Relaxed structures from a DFT study of MeSH adsorbed on bare β-Mo2N(001)

They can include metastable forms and reference structures, such as a clean host or a free molecule. Learned potentials proposed many of the starting structures, and made any amorphous part.

A slab (1 C, 4 H, 64 Mo, 32 N and 1 S atoms), relaxed in r2SCAN+rVV10 with the first 48 atoms held:
102
Lattice="12.0144 0 0 0 12.0144 0 0 0 27" pbc="T T F"
Mo 3.004 0 5
Mo 9.011 0 5
Mo 0 3.004 5
Mo 6.007 3.004 5
Mo 3.004 6.007 5
Mo 9.011 6.007 5
Mo 0 9.011 5
Mo 6.007 9.011 5
N 4.505 1.502 5.111
N 10.513 1.502 5.111
N 1.502 4.505 5.111
N 7.509 4.505 5.111
N 4.505 7.509 5.111
N 10.513 7.509 5.111
N 1.502 10.513 5.111
N 7.509 10.513 5.111
Mo 0 0 5.221
Mo 6.007 0 5.221
Mo 3.004 3.004 5.221
Mo 9.011 3.004 5.221
Mo 0 6.007 5.221
Mo 6.007 6.007 5.221
Mo 3.004 9.011 5.221
Mo 9.011 9.011 5.221
Mo 1.502 1.502 6.975
Mo 7.509 1.502 6.975
Mo 4.505 4.505 6.975
Mo 10.513 4.505 6.975
Mo 1.502 7.509 6.975
Mo 7.509 7.509 6.975
Mo 4.505 10.513 6.975
Mo 10.513 10.513 6.975
N 3.004 0 7.085
N 9.011 0 7.085
N 0 3.004 7.085
N 6.007 3.004 7.085
N 3.004 6.007 7.085
N 9.011 6.007 7.085
N 0 9.011 7.085
N 6.007 9.011 7.085
Mo 4.505 1.502 7.196
Mo 10.513 1.502 7.196
Mo 1.502 4.505 7.196
Mo 7.509 4.505 7.196
Mo 4.505 7.509 7.196
Mo 10.513 7.509 7.196
Mo 1.502 10.513 7.196
Mo 7.509 10.513 7.196
N 10.512 4.506 9.029
N 1.5 1.502 9.079
N 7.516 1.508 9.082
N 4.505 4.505 9.079
N 1.496 7.503 9.078
N 7.51 7.508 9.08
N 4.505 10.512 9.089
N 10.513 10.511 9.08
Mo 0.001 0 9.188
Mo 6.015 0.006 9.192
Mo 3.002 3.004 9.187
Mo 9.033 3.024 9.174
Mo 6.007 6.009 9.187
Mo 11.994 5.988 9.165
Mo 2.997 9.003 9.192
Mo 9.012 9.008 9.189
Mo 3.005 0 9.309
Mo 9.013 0 9.306
Mo -0.001 3.01 9.318
Mo 6.009 3.005 9.306
Mo 3.002 6.006 9.306
Mo 9.017 6.006 9.318
Mo -0.001 9.009 9.307
Mo 6.008 9.012 9.309
Mo 4.502 1.502 10.97
Mo 10.504 1.486 10.972
Mo 1.505 4.512 10.976
Mo 7.49 4.498 10.97
Mo 4.511 7.508 10.968
Mo 10.519 7.512 10.978
Mo 1.502 10.518 10.969
Mo 7.51 10.509 10.969
Mo 1.499 1.513 11.065
Mo 7.475 1.47 11.07
Mo 4.503 4.506 11.067
Mo 10.508 4.499 11.131
Mo 1.542 7.547 11.067
Mo 7.521 7.502 11.067
Mo 4.507 10.515 11.075
Mo 10.512 10.51 11.068
N 8.987 2.983 11.307
N 0.027 6.033 11.292
N 0.004 0 11.367
N 3.005 3.004 11.367
N 6.007 6.009 11.368
N 3.02 9.026 11.385
N 9.01 9.011 11.369
N 5.995 12.002 11.385
S 10.548 4.57 13.633
H 10.113 2.193 13.814
H 9.259 4.661 14.024
H 11.827 2.625 14.058
C 10.799 2.892 14.299
H 10.649 2.891 15.379

A slab (1 C, 4 H, 64 Mo, 32 N and 1 S atoms), relaxed in r2SCAN+rVV10 with the first 48 atoms held:
102
Lattice="12.0144 0 0 0 12.0144 0 0 0 27" pbc="T T F"
Mo 3.004 0 5
Mo 9.011 0 5
Mo 0 3.004 5
Mo 6.007 3.004 5
Mo 3.004 6.007 5
Mo 9.011 6.007 5
Mo 0 9.011 5
Mo 6.007 9.011 5
N 4.505 1.502 5.111
N 10.513 1.502 5.111
N 1.502 4.505 5.111
N 7.509 4.505 5.111
N 4.505 7.509 5.111
N 10.513 7.509 5.111
N 1.502 10.513 5.111
N 7.509 10.513 5.111
Mo 0 0 5.221
Mo 6.007 0 5.221
Mo 3.004 3.004 5.221
Mo 9.011 3.004 5.221
Mo 0 6.007 5.221
Mo 6.007 6.007 5.221
Mo 3.004 9.011 5.221
Mo 9.011 9.011 5.221
Mo 1.502 1.502 6.975
Mo 7.509 1.502 6.975
Mo 4.505 4.505 6.975
Mo 10.513 4.505 6.975
Mo 1.502 7.509 6.975
Mo 7.509 7.509 6.975
Mo 4.505 10.513 6.975
Mo 10.513 10.513 6.975
N 3.004 0 7.085
N 9.011 0 7.085
N 0 3.004 7.085
N 6.007 3.004 7.085
N 3.004 6.007 7.085
N 9.011 6.007 7.085
N 0 9.011 7.085
N 6.007 9.011 7.085
Mo 4.505 1.502 7.196
Mo 10.513 1.502 7.196
Mo 1.502 4.505 7.196
Mo 7.509 4.505 7.196
Mo 4.505 7.509 7.196
Mo 10.513 7.509 7.196
Mo 1.502 10.513 7.196
Mo 7.509 10.513 7.196
N 1.502 1.502 9.029
N 7.508 1.502 9.079
N 4.499 4.499 9.079
N 10.513 4.504 9.08
N 1.502 7.508 9.08
N 7.509 7.508 9.088
N 4.504 10.513 9.079
N 10.52 10.519 9.082
Mo 0.023 0.021 9.174
Mo 6.005 0 9.187
Mo 2.983 2.985 9.165
Mo 9.011 3.005 9.187
Mo 0.001 6.005 9.189
Mo 6 6 9.192
Mo 3.005 9.011 9.188
Mo 9.018 9.017 9.192
Mo 3.002 0.006 9.318
Mo 9.012 0.002 9.306
Mo 0.006 3.002 9.318
Mo 6.005 3.002 9.306
Mo 3.002 6.005 9.307
Mo 9.011 6.008 9.309
Mo 0.002 9.011 9.306
Mo 6.008 9.011 9.308
Mo 4.508 1.508 10.977
Mo 10.493 1.494 10.969
Mo 1.509 4.508 10.978
Mo 7.515 4.505 10.968
Mo 4.506 7.515 10.968
Mo 10.513 7.506 10.969
Mo 1.494 10.497 10.972
Mo 7.506 10.513 10.969
Mo 1.495 1.496 11.131
Mo 7.506 1.502 11.067
Mo 4.545 4.543 11.067
Mo 10.524 4.499 11.067
Mo 1.501 7.507 11.068
Mo 7.511 7.511 11.075
Mo 4.502 10.524 11.065
Mo 10.478 10.481 11.07
N 3.031 3.029 11.292
N 11.99 11.993 11.306
N 6.008 0 11.368
N 9.01 3.006 11.368
N 0 6.008 11.369
N 6.024 6.023 11.385
N 3.008 9.011 11.367
N 8.998 8.999 11.385
S 1.529 1.573 13.633
H 1.043 11.221 13.817
H 0.241 1.692 14.021
H 2.765 11.618 14.067
C 1.741 11.906 14.303
H 1.586 11.911 15.382

A slab (1 C, 4 H, 64 Mo, 32 N and 1 S atoms), relaxed in r2SCAN+rVV10 with the first 48 atoms held:
102
Lattice="12.0144 0 0 0 12.0144 0 0 0 27" pbc="T T F"
Mo 3.004 0 5
Mo 9.011 0 5
Mo 0 3.004 5
Mo 6.007 3.004 5
Mo 3.004 6.007 5
Mo 9.011 6.007 5
Mo 0 9.011 5
Mo 6.007 9.011 5
N 4.505 1.502 5.111
N 10.513 1.502 5.111
N 1.502 4.505 5.111
N 7.509 4.505 5.111
N 4.505 7.509 5.111
N 10.513 7.509 5.111
N 1.502 10.513 5.111
N 7.509 10.513 5.111
Mo 0 0 5.221
Mo 6.007 0 5.221
Mo 3.004 3.004 5.221
Mo 9.011 3.004 5.221
Mo 0 6.007 5.221
Mo 6.007 6.007 5.221
Mo 3.004 9.011 5.221
Mo 9.011 9.011 5.221
Mo 1.502 1.502 6.975
Mo 7.509 1.502 6.975
Mo 4.505 4.505 6.975
Mo 10.513 4.505 6.975
Mo 1.502 7.509 6.975
Mo 7.509 7.509 6.975
Mo 4.505 10.513 6.975
Mo 10.513 10.513 6.975
N 3.004 0 7.085
N 9.011 0 7.085
N 0 3.004 7.085
N 6.007 3.004 7.085
N 3.004 6.007 7.085
N 9.011 6.007 7.085
N 0 9.011 7.085
N 6.007 9.011 7.085
Mo 4.505 1.502 7.196
Mo 10.513 1.502 7.196
Mo 1.502 4.505 7.196
Mo 7.509 4.505 7.196
Mo 4.505 7.509 7.196
Mo 10.513 7.509 7.196
Mo 1.502 10.513 7.196
Mo 7.509 10.513 7.196
N 1.507 1.501 9.078
N 7.505 1.501 9.075
N 4.508 4.5 9.077
N 10.511 4.504 9.081
N 1.503 7.511 9.08
N 7.507 7.506 9.082
N 4.503 10.514 9.071
N 10.516 10.514 9.082
Mo 0.002 0.004 9.188
Mo 5.999 0.006 9.182
Mo 3.005 3.003 9.174
Mo 9.008 3.004 9.184
Mo 6.003 6.005 9.187
Mo 12.009 6.014 9.184
Mo 3.002 9.013 9.184
Mo 9.013 9.007 9.184
Mo 0.004 3.01 9.306
Mo 6.016 3.009 9.307
Mo 2.998 6.003 9.306
Mo 9.009 6.006 9.309
Mo 0 9.012 9.309
Mo 6.01 9.012 9.304
Mo 2.996 12.006 9.305
Mo 9.01 12.011 9.304
Mo 4.506 1.501 11.038
Mo 10.514 1.503 10.972
Mo 1.49 4.515 10.975
Mo 7.508 4.507 10.969
Mo 4.503 7.509 10.973
Mo 10.509 7.511 10.977
Mo 1.499 10.511 10.967
Mo 7.514 10.51 10.976
Mo 1.483 1.485 11.066
Mo 7.548 1.504 11.061
Mo 4.518 4.528 11.065
Mo 10.519 4.5 11.07
Mo 1.503 7.5 11.07
Mo 7.507 7.517 11.071
Mo 4.509 10.485 11.06
Mo 10.508 10.516 11.071
N 2.962 3.043 11.305
N 6.032 11.996 11.324
N 9.017 3.012 11.374
N 6.013 6.016 11.374
N 12.002 6.018 11.371
N 2.997 9.007 11.37
N 9.015 9.008 11.367
N 12.006 12.008 11.376
S 4.456 1.617 13.555
H 5.118 11.314 13.81
H 5.748 1.814 13.899
H 3.362 11.584 14.016
C 4.356 11.955 14.261
H 4.487 12 15.341

A slab (1 C, 4 H, 64 Mo, 32 N and 1 S atoms), relaxed in r2SCAN+rVV10 with the first 48 atoms held:
102
Lattice="12.0144 0 0 0 12.0144 0 0 0 27" pbc="T T F"
Mo 3.004 0 5
Mo 9.011 0 5
Mo 0 3.004 5
Mo 6.007 3.004 5
Mo 3.004 6.007 5
Mo 9.011 6.007 5
Mo 0 9.011 5
Mo 6.007 9.011 5
N 4.505 1.502 5.111
N 10.513 1.502 5.111
N 1.502 4.505 5.111
N 7.509 4.505 5.111
N 4.505 7.509 5.111
N 10.513 7.509 5.111
N 1.502 10.513 5.111
N 7.509 10.513 5.111
Mo 0 0 5.221
Mo 6.007 0 5.221
Mo 3.004 3.004 5.221
Mo 9.011 3.004 5.221
Mo 0 6.007 5.221
Mo 6.007 6.007 5.221
Mo 3.004 9.011 5.221
Mo 9.011 9.011 5.221
Mo 1.502 1.502 6.975
Mo 7.509 1.502 6.975
Mo 4.505 4.505 6.975
Mo 10.513 4.505 6.975
Mo 1.502 7.509 6.975
Mo 7.509 7.509 6.975
Mo 4.505 10.513 6.975
Mo 10.513 10.513 6.975
N 3.004 0 7.085
N 9.011 0 7.085
N 0 3.004 7.085
N 6.007 3.004 7.085
N 3.004 6.007 7.085
N 9.011 6.007 7.085
N 0 9.011 7.085
N 6.007 9.011 7.085
Mo 4.505 1.502 7.196
Mo 10.513 1.502 7.196
Mo 1.502 4.505 7.196
Mo 7.509 4.505 7.196
Mo 4.505 7.509 7.196
Mo 10.513 7.509 7.196
Mo 1.502 10.513 7.196
Mo 7.509 10.513 7.196
N 1.495 1.503 9.088
N 7.512 1.501 9.075
N 4.521 4.515 9.091
N 10.524 4.496 9.072
N 1.513 7.509 9.081
N 7.53 7.521 9.111
Mo 9.013 9.041 9.104
N 4.495 10.529 9.051
N 10.52 10.522 9.066
Mo 5.996 0.001 9.169
Mo 2.991 3.008 9.185
Mo 8.993 3.001 9.189
Mo 0.02 6.004 9.187
Mo 6.03 6.028 9.221
Mo 3.01 9.02 9.178
Mo 6.008 9.017 9.25
Mo 11.992 12.012 9.191
Mo 3.015 0.008 9.3
Mo 9.041 0.03 9.296
Mo 0.004 3.01 9.309
Mo 5.993 2.989 9.31
Mo 2.989 5.983 9.303
Mo 9.019 5.99 9.28
Mo 12.011 8.999 9.306
Mo 4.508 1.508 10.979
Mo 10.514 1.503 10.972
Mo 1.514 4.515 10.973
Mo 7.574 4.572 11.023
Mo 10.507 7.535 10.954
Mo 4.526 7.572 10.992
Mo 7.466 10.434 10.986
Mo 1.5 10.517 10.971
Mo 1.519 1.475 11.074
Mo 7.538 1.493 11.063
Mo 4.452 4.429 11.075
Mo 10.497 4.512 11.054
Mo 7.38 7.348 11.145
Mo 1.446 7.478 11.068
Mo 4.586 10.411 11.076
Mo 10.576 10.549 11.062
N 9.04 8.993 11.189
N 5.989 0.045 11.301
N 5.864 5.894 11.35
N 2.932 9.013 11.311
N 0.009 0.025 11.391
N 2.955 2.973 11.392
N 9.02 2.992 11.365
N 11.995 5.981 11.377
H 8.26 6.069 12.218
S 6.085 9.005 12.631
C 6.176 9.039 14.472
H 7.189 8.774 14.765
H 5.932 10.045 14.807
H 5.462 8.32 14.869

A slab (1 C, 4 H, 64 Mo, 32 N and 1 S atoms), relaxed in r2SCAN+rVV10 with the first 48 atoms held:
102
Lattice="12.0144 0 0 0 12.0144 0 0 0 27" pbc="T T F"
Mo 3.004 0 5
Mo 9.011 0 5
Mo 0 3.004 5
Mo 6.007 3.004 5
Mo 3.004 6.007 5
Mo 9.011 6.007 5
Mo 0 9.011 5
Mo 6.007 9.011 5
N 4.505 1.502 5.111
N 10.513 1.502 5.111
N 1.502 4.505 5.111
N 7.509 4.505 5.111
N 4.505 7.509 5.111
N 10.513 7.509 5.111
N 1.502 10.513 5.111
N 7.509 10.513 5.111
Mo 0 0 5.221
Mo 6.007 0 5.221
Mo 3.004 3.004 5.221
Mo 9.011 3.004 5.221
Mo 0 6.007 5.221
Mo 6.007 6.007 5.221
Mo 3.004 9.011 5.221
Mo 9.011 9.011 5.221
Mo 1.502 1.502 6.975
Mo 7.509 1.502 6.975
Mo 4.505 4.505 6.975
Mo 10.513 4.505 6.975
Mo 1.502 7.509 6.975
Mo 7.509 7.509 6.975
Mo 4.505 10.513 6.975
Mo 10.513 10.513 6.975
N 3.004 0 7.085
N 9.011 0 7.085
N 0 3.004 7.085
N 6.007 3.004 7.085
N 3.004 6.007 7.085
N 9.011 6.007 7.085
N 0 9.011 7.085
N 6.007 9.011 7.085
Mo 4.505 1.502 7.196
Mo 10.513 1.502 7.196
Mo 1.502 4.505 7.196
Mo 7.509 4.505 7.196
Mo 4.505 7.509 7.196
Mo 10.513 7.509 7.196
Mo 1.502 10.513 7.196
Mo 7.509 10.513 7.196
N 1.501 1.512 9.083
N 7.506 1.491 9.087
N 4.508 4.506 9.071
N 10.522 4.505 9.083
N 1.503 7.511 9.071
N 7.507 7.498 9.064
N 4.494 10.51 9.065
N 10.502 10.51 9.087
Mo 12.004 0.011 9.186
Mo 3.007 3.022 9.189
Mo 9.021 2.993 9.186
Mo 0.018 6.01 9.189
Mo 6.004 6.012 9.152
Mo 3.008 9.007 9.152
Mo 8.99 9 9.199
Mo 5.996 11.993 9.198
Mo 3.005 -0.001 9.302
Mo 9.026 0.015 9.31
Mo 6.01 3 9.306
Mo 12.01 2.999 9.313
Mo 2.969 5.972 9.255
Mo 9.01 6.008 9.302
Mo 6.025 9.029 9.26
Mo 12.011 9.014 9.306
Mo 4.503 1.507 10.98
Mo 10.507 1.496 10.975
Mo 1.505 4.509 10.991
Mo 7.504 4.501 10.974
Mo 10.518 7.507 10.98
Mo 4.552 7.554 11.023
Mo 1.497 10.507 10.974
Mo 7.476 10.48 11.004
Mo 1.512 1.463 11.068
Mo 7.523 1.561 11.072
Mo 4.446 4.497 11.065
Mo 10.474 4.515 11.067
Mo 1.494 7.449 11.064
Mo 7.491 7.632 11.088
Mo 4.628 10.493 11.088
Mo 10.571 10.526 11.072
N 6.035 0.076 11.345
N 6.048 5.962 11.257
N 9.086 9.039 11.347
N 2.959 9.052 11.257
N 0 0.022 11.389
N 2.978 2.975 11.371
N 9.033 3.004 11.389
N 11.986 5.982 11.371
H 3.055 6.057 11.36
S 5.936 8.941 12.657
C 5.827 8.836 14.495
H 6.107 7.827 14.794
H 4.801 9.05 14.786
H 6.508 9.566 14.927

A slab (1 C, 4 H, 64 Mo, 32 N and 1 S atoms), relaxed in rev-vdW-DF2 with the first 48 atoms held:
102
Lattice="12.0456 0 0 0 12.0456 0 0 0 27.0702" pbc="T T F"
Mo 3.012 0 5.013
Mo 9.034 0 5.013
Mo 0 3.012 5.013
Mo 6.023 3.012 5.013
Mo 3.012 6.023 5.013
Mo 9.034 6.023 5.013
Mo 0 9.034 5.013
Mo 6.023 9.034 5.013
N 4.517 1.506 5.124
N 10.54 1.506 5.124
N 1.506 4.517 5.124
N 7.529 4.517 5.124
N 4.517 7.529 5.124
N 10.54 7.529 5.124
N 1.506 10.54 5.124
N 7.529 10.54 5.124
Mo 0 0 5.235
Mo 6.023 0 5.235
Mo 3.012 3.012 5.235
Mo 9.034 3.012 5.235
Mo 0 6.023 5.235
Mo 6.023 6.023 5.235
Mo 3.012 9.034 5.235
Mo 9.034 9.034 5.235
Mo 1.506 1.506 6.993
Mo 7.529 1.506 6.993
Mo 4.517 4.517 6.993
Mo 10.54 4.517 6.993
Mo 1.506 7.529 6.993
Mo 7.529 7.529 6.993
Mo 4.517 10.54 6.993
Mo 10.54 10.54 6.993
N 3.012 0 7.103
N 9.034 0 7.103
N 0 3.012 7.103
N 6.023 3.012 7.103
N 3.012 6.023 7.103
N 9.034 6.023 7.103
N 0 9.034 7.103
N 6.023 9.034 7.103
Mo 4.517 1.506 7.215
Mo 10.54 1.506 7.215
Mo 1.506 4.517 7.215
Mo 7.529 4.517 7.215
Mo 4.517 7.529 7.215
Mo 10.54 7.529 7.215
Mo 1.506 10.54 7.215
Mo 7.529 10.54 7.215
N 1.505 1.506 9.056
N 7.528 1.506 9.105
N 4.512 4.513 9.105
N 10.541 4.516 9.107
N 1.506 7.527 9.105
N 7.529 7.528 9.112
N 4.516 10.54 9.106
N 10.545 10.545 9.107
Mo 0.019 0.018 9.199
Mo 6.021 0 9.209
Mo 2.993 2.995 9.192
Mo 9.035 3.013 9.209
Mo 0.001 6.019 9.211
Mo 6.018 6.017 9.213
Mo 3.013 9.034 9.209
Mo 9.04 9.039 9.213
Mo 3.01 0.006 9.337
Mo 9.036 0.003 9.326
Mo 0.006 3.009 9.337
Mo 6.02 3.01 9.326
Mo 3.01 6.02 9.327
Mo 9.035 6.024 9.329
Mo 0.002 9.035 9.326
Mo 6.024 9.034 9.328
Mo 4.521 1.51 11.016
Mo 10.521 1.499 11.009
Mo 1.51 4.521 11.016
Mo 7.532 4.517 11.008
Mo 4.518 7.532 11.008
Mo 10.54 7.526 11.009
Mo 1.499 10.524 11.009
Mo 7.526 10.54 11.009
Mo 7.525 1.506 11.1
Mo 4.549 4.548 11.1
Mo 10.547 4.513 11.101
Mo 1.505 7.527 11.101
Mo 7.53 7.53 11.106
Mo 4.515 10.548 11.099
Mo 10.513 10.515 11.103
Mo 1.5 1.504 11.16
N 3.036 3.034 11.321
N 12.027 12.028 11.332
N 6.024 -0.001 11.386
N 9.032 3.013 11.386
N -0.001 6.024 11.387
N 6.036 6.035 11.401
N 3.015 9.033 11.385
N 9.025 9.025 11.4
S 1.503 1.637 13.667
H 1.132 11.284 13.911
H 0.187 1.689 14.015
H 2.839 11.777 14.171
C 1.793 12.021 14.39
H 1.623 0.006 15.474

A slab (1 C, 4 H, 64 Mo, 32 N and 1 S atoms), relaxed in vdW-DF2 with the first 48 atoms held:
102
Lattice="12.3616 0 0 0 12.3616 0 0 0 27.7803" pbc="T T F"
Mo 3.091 0 5.144
Mo 9.271 0 5.144
Mo 0 3.091 5.144
Mo 6.181 3.091 5.144
Mo 3.091 6.181 5.144
Mo 9.271 6.181 5.144
Mo 0 9.271 5.144
Mo 6.181 9.271 5.144
N 4.635 1.545 5.259
N 10.817 1.545 5.259
N 1.545 4.635 5.259
N 7.726 4.635 5.259
N 4.635 7.726 5.259
N 10.817 7.726 5.259
N 1.545 10.817 5.259
N 7.726 10.817 5.259
Mo 0 0 5.372
Mo 6.181 0 5.372
Mo 3.091 3.091 5.372
Mo 9.271 3.091 5.372
Mo 0 6.181 5.372
Mo 6.181 6.181 5.372
Mo 3.091 9.271 5.372
Mo 9.271 9.271 5.372
Mo 1.545 1.545 7.177
Mo 7.726 1.545 7.177
Mo 4.635 4.635 7.177
Mo 10.817 4.635 7.177
Mo 1.545 7.726 7.177
Mo 7.726 7.726 7.177
Mo 4.635 10.817 7.177
Mo 10.817 10.817 7.177
N 3.091 0 7.29
N 9.271 0 7.29
N 0 3.091 7.29
N 6.181 3.091 7.29
N 3.091 6.181 7.29
N 9.271 6.181 7.29
N 0 9.271 7.29
N 6.181 9.271 7.29
Mo 4.635 1.545 7.404
Mo 10.817 1.545 7.404
Mo 1.545 4.635 7.404
Mo 7.726 4.635 7.404
Mo 4.635 7.726 7.404
Mo 10.817 7.726 7.404
Mo 1.545 10.817 7.404
Mo 7.726 10.817 7.404
N 1.545 1.545 9.306
N 7.725 1.545 9.357
Mo 3.068 3.07 9.437
N 4.626 4.627 9.358
N 10.819 4.633 9.361
N 1.545 7.725 9.358
N 7.725 7.724 9.37
N 4.633 10.818 9.36
N 10.826 10.825 9.363
Mo 0.028 0.027 9.458
Mo 6.179 0 9.461
Mo 9.273 3.092 9.459
Mo 0 6.177 9.463
Mo 6.173 6.172 9.468
Mo 3.093 9.271 9.459
Mo 9.278 9.277 9.466
Mo 3.089 0.006 9.631
Mo 0.006 3.088 9.631
Mo 6.18 3.092 9.615
Mo 3.092 6.181 9.615
Mo 9.273 6.183 9.619
Mo 6.183 9.272 9.619
Mo 12.36 9.27 9.616
Mo 9.27 12.36 9.615
Mo 10.79 1.535 11.318
Mo 4.64 1.558 11.322
Mo 1.557 4.641 11.323
Mo 7.735 4.632 11.316
Mo 4.633 7.735 11.317
Mo 10.818 7.721 11.318
Mo 1.533 10.792 11.317
Mo 7.722 10.817 11.318
Mo 7.718 1.545 11.408
Mo 10.831 4.63 11.411
Mo 4.687 4.686 11.409
Mo 1.544 7.722 11.409
Mo 7.728 7.728 11.418
Mo 4.631 10.832 11.409
Mo 10.779 10.781 11.413
Mo 1.528 1.534 11.473
N 3.119 3.118 11.608
N 12.333 12.331 11.643
N 6.182 0 11.695
N 9.27 3.092 11.691
N 0.001 6.182 11.696
N 6.203 6.202 11.717
N 3.095 9.27 11.691
N 9.258 9.258 11.714
S 1.535 1.717 14.073
H 0.225 1.647 14.411
H 1.419 11.647 14.426
H 3.057 12.312 14.663
C 1.999 0.094 14.87
H 1.824 0.159 15.943

A slab (1 C, 4 H, 64 Mo, 32 N and 1 S atoms), relaxed in RPBE with the first 48 atoms held:
102
Lattice="12.137 0 0 0 12.137 0 0 0 27.2754" pbc="T T F"
Mo 3.035 0 5.051
Mo 9.103 0 5.051
Mo 0 3.035 5.051
Mo 6.068 3.035 5.051
Mo 3.035 6.068 5.051
Mo 9.103 6.068 5.051
Mo 0 9.103 5.051
Mo 6.068 9.103 5.051
N 4.551 1.517 5.163
N 10.62 1.517 5.163
N 1.517 4.551 5.163
N 7.586 4.551 5.163
N 4.551 7.586 5.163
N 10.62 7.586 5.163
N 1.517 10.62 5.163
N 7.586 10.62 5.163
Mo 0 0 5.274
Mo 6.068 0 5.274
Mo 3.035 3.035 5.274
Mo 9.103 3.035 5.274
Mo 0 6.068 5.274
Mo 6.068 6.068 5.274
Mo 3.035 9.103 5.274
Mo 9.103 9.103 5.274
Mo 1.517 1.517 7.046
Mo 7.586 1.517 7.046
Mo 4.551 4.551 7.046
Mo 10.62 4.551 7.046
Mo 1.517 7.586 7.046
Mo 7.586 7.586 7.046
Mo 4.551 10.62 7.046
Mo 10.62 10.62 7.046
N 3.035 0 7.157
N 9.103 0 7.157
N 0 3.035 7.157
N 6.068 3.035 7.157
N 3.035 6.068 7.157
N 9.103 6.068 7.157
N 0 9.103 7.157
N 6.068 9.103 7.157
Mo 4.551 1.517 7.269
Mo 10.62 1.517 7.269
Mo 1.517 4.551 7.269
Mo 7.586 4.551 7.269
Mo 4.551 7.586 7.269
Mo 10.62 7.586 7.269
Mo 1.517 10.62 7.269
Mo 7.586 10.62 7.269
N 1.517 1.517 9.139
N 7.585 1.518 9.178
N 4.547 4.548 9.176
N 10.621 4.55 9.18
N 1.517 7.585 9.178
N 7.585 7.585 9.186
N 4.55 10.62 9.179
N 10.624 10.624 9.18
Mo 0.023 0.022 9.293
Mo 6.067 0 9.297
Mo 3.014 3.016 9.281
Mo 9.103 3.036 9.297
Mo 0.001 6.066 9.299
Mo 6.063 6.063 9.299
Mo 3.036 9.102 9.296
Mo 9.108 9.107 9.299
Mo 3.032 0.005 9.416
Mo 9.102 0 9.4
Mo 0.006 3.032 9.415
Mo 6.066 3.034 9.399
Mo 3.034 6.068 9.4
Mo 9.104 6.069 9.403
Mo 0 9.103 9.4
Mo 6.069 9.103 9.403
Mo 4.555 1.523 11.097
Mo 10.6 1.511 11.09
Mo 1.522 4.555 11.098
Mo 7.591 4.55 11.089
Mo 4.551 7.591 11.089
Mo 10.621 7.582 11.091
Mo 1.511 10.603 11.092
Mo 7.583 10.62 11.091
Mo 7.58 1.518 11.178
Mo 10.628 4.546 11.179
Mo 4.588 4.586 11.176
Mo 1.517 7.585 11.178
Mo 7.588 7.587 11.185
Mo 4.545 10.63 11.178
Mo 10.591 10.593 11.179
Mo 1.501 1.515 11.258
N 3.063 3.06 11.421
N 12.113 12.111 11.444
N 9.101 3.035 11.495
N 0 6.07 11.495
N 6.083 6.082 11.507
N 3.038 9.101 11.493
N 9.094 9.094 11.507
N 6.069 12.136 11.494
S 1.475 1.784 13.808
H 0.165 1.792 14.163
H 1.28 11.548 14.411
H 2.946 0.053 14.563
C 1.887 0.255 14.758
H 1.727 0.438 15.829

A slab (64 Mo and 32 N atoms), relaxed in RPBE with the first 48 atoms held:
96
Lattice="12.137 0 0 0 12.137 0 0 0 27.2754" pbc="T T F"
Mo 3.035 0 5.051
Mo 9.103 0 5.051
Mo 0 3.035 5.051
Mo 6.068 3.035 5.051
Mo 3.035 6.068 5.051
Mo 9.103 6.068 5.051
Mo 0 9.103 5.051
Mo 6.068 9.103 5.051
N 4.551 1.517 5.163
N 10.62 1.517 5.163
N 1.517 4.551 5.163
N 7.586 4.551 5.163
N 4.551 7.586 5.163
N 10.62 7.586 5.163
N 1.517 10.62 5.163
N 7.586 10.62 5.163
Mo 0 0 5.274
Mo 6.068 0 5.274
Mo 3.035 3.035 5.274
Mo 9.103 3.035 5.274
Mo 0 6.068 5.274
Mo 6.068 6.068 5.274
Mo 3.035 9.103 5.274
Mo 9.103 9.103 5.274
Mo 1.517 1.517 7.046
Mo 7.586 1.517 7.046
Mo 4.551 4.551 7.046
Mo 10.62 4.551 7.046
Mo 1.517 7.586 7.046
Mo 7.586 7.586 7.046
Mo 4.551 10.62 7.046
Mo 10.62 10.62 7.046
N 3.035 0 7.157
N 9.103 0 7.157
N 0 3.035 7.157
N 6.068 3.035 7.157
N 3.035 6.068 7.157
N 9.103 6.068 7.157
N 0 9.103 7.157
N 6.068 9.103 7.157
Mo 4.551 1.517 7.269
Mo 10.62 1.517 7.269
Mo 1.517 4.551 7.269
Mo 7.586 4.551 7.269
Mo 4.551 7.586 7.269
Mo 10.62 7.586 7.269
Mo 1.517 10.62 7.269
Mo 7.586 10.62 7.269
N 1.517 1.517 9.18
N 7.586 1.517 9.18
N 4.551 4.552 9.18
N 10.62 4.552 9.18
N 1.517 7.586 9.18
N 7.585 7.586 9.18
N 4.551 10.62 9.18
N 10.62 10.62 9.18
Mo 0 0 9.297
Mo 6.069 0 9.297
Mo 3.034 3.034 9.297
Mo 9.103 3.034 9.297
Mo 0 6.069 9.297
Mo 6.068 6.069 9.297
Mo 3.034 9.103 9.297
Mo 9.103 9.103 9.297
Mo 3.034 0 9.404
Mo 9.103 0 9.404
Mo 0 3.034 9.404
Mo 6.069 3.034 9.404
Mo 3.034 6.069 9.404
Mo 9.103 6.069 9.404
Mo 0 9.103 9.404
Mo 6.069 9.103 9.404
Mo 4.551 1.517 11.096
Mo 10.62 1.517 11.096
Mo 1.517 4.551 11.096
Mo 7.585 4.552 11.096
Mo 4.552 7.586 11.096
Mo 10.62 7.586 11.096
Mo 1.517 10.62 11.096
Mo 7.585 10.62 11.096
Mo 1.517 1.517 11.182
Mo 7.585 1.517 11.181
Mo 4.551 4.551 11.181
Mo 10.62 4.551 11.181
Mo 1.517 7.585 11.182
Mo 7.586 7.586 11.181
Mo 4.551 10.62 11.182
Mo 10.62 10.62 11.181
N 0 0 11.495
N 6.069 0 11.495
N 3.034 3.034 11.495
N 9.103 3.034 11.495
N 0 6.069 11.495
N 6.069 6.069 11.495
N 3.034 9.103 11.495
N 9.103 9.103 11.495
